Relaxed crystal structures

BaLuAgTe3 (Cmcm), relaxed in r2SCAN:
{"group": "Cmcm", "cell": {"a": 4.492, "b": 15.039, "c": 11.388}, "sites": [["Ba", "4c", 0, 0.7558, 0.25], ["Lu", "4a", 0, 0, 0], ["Ag", "4c", 0, 0.4673, 0.25], ["Te", "8f", 0, 0.3639, 0.0478], ["Te", "4c", 0, 0.0782, 0.25]]}

Ba2LuAlO5 (P21/m), relaxed in r2SCAN:
{"group": "P2_1/m", "cell": {"a": 7.365, "b": 5.981, "c": 7.221, "beta": 117.35}, "sites": [["Ba", "2e", 0.1215, 0.25, 0.3712], ["Ba", "2e", 0.6358, 0.25, 0.8479], ["Lu", "2e", 0.1334, 0.25, 0.8881], ["Al", "2e", 0.6638, 0.25, 0.3288], ["O", "2a", 0, 0, 0], ["O", "4f", 0.2644, 0.5099, 0.7665], ["O", "2e", 0.3967, 0.25, 0.2298], ["O", "2e", 0.8214, 0.25, 0.6007]]}

Ba3Lu2In2O9 (R3), relaxed in r2SCAN:
{"group": "R3", "cell": {"a": 5.956, "c": 24.572}, "sites": [["Ba", "3a", 0, 0, 0.004], ["Ba", "3a", 0, 0, 0.4212], ["Ba", "3a", 0, 0, 0.5858], ["Lu", "3a", 0, 0, 0.1613], ["Lu", "3a", 0, 0, 0.846], ["In", "3a", 0, 0, 0.285], ["In", "3a", 0, 0, 0.722], ["O", "9b", 0.528, -0.0004, 0.0035], ["O", "9b", 0.3471, 0.2177, 0.1139], ["O", "9b", 0.6528, 0.7736, 0.8933]]}

Ba4Lu4HfO12 (P-3), relaxed in r2SCAN:
{"group": "P-3", "cell": {"a": 5.994, "c": 10.642}, "sites": [["Hf", "1a", 0, 0, 0], ["Ba", "2d", "2/3", "1/3", 0.1071], ["Ba", "2c", 0, 0, 0.3184], ["Lu", "2d", "1/3", "2/3", 0.2305], ["Lu", "2d", "2/3", "1/3", 0.4768], ["O", "6g", 0.2033, 0.3234, 0.1149], ["O", "6g", 0.5565, 0.573, 0.3717]]}

Ba3Lu2Y2O9 (R3), relaxed in r2SCAN:
{"group": "R3", "cell": {"a": 6.053, "c": 25.048}, "sites": [["Ba", "3a", 0, 0, 0.004], ["Ba", "3a", 0, 0, 0.424], ["Ba", "3a", 0, 0, 0.5884], ["Y", "3a", 0, 0, 0.1636], ["Y", "3a", 0, 0, 0.8499], ["Lu", "3a", 0, 0, 0.2888], ["Lu", "3a", 0, 0, 0.7244], ["O", "9b", 0.5426, 0.001, 0.0062], ["O", "9b", 0.3517, 0.242, 0.1178], ["O", "9b", 0.6502, 0.7566, 0.8968]]}

Ba3Lu2YInO9 (R3), relaxed in r2SCAN:
{"group": "R3", "cell": {"a": 6.002, "c": 24.82}, "sites": [["Ba", "3a", 0, 0, 0.004], ["Ba", "3a", 0, 0, 0.4256], ["Ba", "3a", 0, 0, 0.5898], ["Lu", "3a", 0, 0, 0.1661], ["Y", "3a", 0, 0, 0.8516], ["In", "3a", 0, 0, 0.2901], ["Lu", "3a", 0, 0, 0.7261], ["O", "9b", 0.5352, -0.0003, 0.0079], ["O", "9b", 0.3464, 0.2312, 0.1199], ["O", "9b", 0.649, 0.7644, 0.8992]]}

Ba3Tm2Lu2O9 (R3), relaxed in r2SCAN:
{"group": "R3", "cell": {"a": 6.004, "c": 24.916}, "sites": [["Ba", "3a", 0, 0, 0.0025], ["Ba", "3a", 0, 0, 0.424], ["Ba", "3a", 0, 0, 0.5858], ["Lu", "3a", 0, 0, 0.1624], ["Lu", "3a", 0, 0, 0.8486], ["Tm", "3a", 0, 0, 0.287], ["Tm", "3a", 0, 0, 0.7237], ["O", "9b", 0.5442, 0.0011, 0.005], ["O", "9b", 0.3491, 0.2374, 0.1178], ["O", "9b", 0.6531, 0.7616, 0.8944]]}

Ba3LaLu2ScO9 (R3), relaxed in r2SCAN:
{"group": "R3", "cell": {"a": 6.072, "c": 24.804}, "sites": [["Ba", "3a", 0, 0, 0.002], ["Ba", "3a", 0, 0, 0.408], ["Ba", "3a", 0, 0, 0.5751], ["Lu", "3a", 0, 0, 0.1493], ["La", "3a", 0, 0, 0.8375], ["Sc", "3a", 0, 0, 0.2739], ["Lu", "3a", 0, 0, 0.7077], ["O", "9b", 0.5223, -0.0084, -0.0095], ["O", "9b", 0.3354, 0.2094, 0.0982], ["O", "9b", 0.626, 0.7359, 0.8822]]}

Ba3LaLu2ScO9 (I4mm), relaxed in r2SCAN:
{"group": "I4mm", "cell": {"a": 4.152, "c": 30.639}, "sites": [["La", "2a", 0, 0, 0.5], ["Ba", "2a", 0, 0, 0.3593], ["Ba", "2a", 0, 0, 0.6495], ["Ba", "2a", 0, 0, 0.7691], ["Lu", "2a", 0, 0, 0.0694], ["Lu", "2a", 0, 0, 0.9297], ["Sc", "2a", 0, 0, 0.2104], ["O", "2a", 0, 0, 0.1361], ["O", "2a", 0, 0, 0.8619], ["O", "2a", 0, 0, 0.2812], ["O", "4b", 0, 0.5, 0.0465], ["O", "4b", 0, 0.5, 0.9494], ["O", "4b", 0, 0.5, 0.2081]]}

Ba3LaLu2ScO9 (I4mm), relaxed in r2SCAN:
{"group": "I4mm", "cell": {"a": 4.222, "c": 29.502}, "sites": [["Ba", "2a", 0, 0, 0.5], ["Ba", "2a", 0, 0, 0.3666], ["Ba", "2a", 0, 0, 0.6414], ["La", "2a", 0, 0, 0.7694], ["Lu", "2a", 0, 0, 0.0733], ["Lu", "2a", 0, 0, 0.922], ["Sc", "2a", 0, 0, 0.2142], ["O", "2a", 0, 0, 0.1432], ["O", "2a", 0, 0, 0.8501], ["O", "2a", 0, 0, 0.2845], ["O", "4b", 0, 0.5, 0.0585], ["O", "4b", 0, 0.5, 0.9361], ["O", "4b", 0, 0.5, 0.2182]]}
